Relaxed surfaces of Cs2Ag2ZrTe4 (C222)

Miller indices refer to the conventional cell with roughly a = 6.5 Å, b = 15.2 Å, c = 6.5 Å. A slab's termination, or an adsorbate's site, needn't be the most stable one. Unless it was free, the lattice is the bulk crystal's, which may come from another functional.

A (010) slab (4 Ag, 4 Cs, 8 Te and 2 Zr atoms), relaxed in r2SCAN+D3(BJ):
18
Lattice="6.548 0 0 0 6.5528 0 0 0 31.6336" pbc="T T F"
Cs 1.775 1.762 8.624
Te 4.991 1.564 10.367
Te 1.59 4.98 10.367
Ag 6.545 3.267 11.982
Ag 3.284 6.531 12.001
Zr 6.539 6.524 11.991
Te 1.579 1.574 13.596
Te 4.969 4.94 13.61
Cs 4.845 1.619 15.817
Cs 1.703 4.895 15.817
Te 1.579 1.663 18.024
Te 4.969 4.85 18.038
Zr 0.009 3.248 19.642
Ag 3.264 3.254 19.632
Ag 0.003 6.543 19.652
Te 4.958 1.704 21.266
Te 1.557 4.84 21.267
Cs 4.773 5.039 23.01

A (010) slab (6 Ag, 6 Cs, 12 Te and 3 Zr atoms), relaxed in r2SCAN+D3(BJ) with the first 11 atoms held:
27
Lattice="6.548 0 0 0 6.5528 0 0 0 39.2604" pbc="T T F"
Cs 4.845 1.638 15.817
Cs 1.703 4.915 15.817
Te 1.58 1.688 18.021
Te 4.968 4.865 18.021
Ag 0 0 19.63
Zr 0 3.276 19.63
Ag 3.274 3.276 19.63
Te 4.968 1.688 21.24
Te 1.58 4.865 21.24
Cs 1.703 1.638 23.444
Cs 4.845 4.915 23.444
Cs 1.775 1.763 8.624
Te 4.991 1.564 10.367
Te 1.59 4.981 10.367
Ag 6.545 3.267 11.982
Ag 3.284 6.531 12.001
Zr 6.539 6.525 11.991
Te 1.579 1.574 13.596
Te 4.969 4.94 13.61
Te 4.969 1.574 25.664
Te 1.579 4.94 25.651
Ag 0.003 3.267 27.279
Zr 0.009 6.525 27.269
Ag 3.264 6.531 27.259
Te 1.557 1.564 28.894
Te 4.958 4.981 28.893
Cs 4.773 1.763 30.637
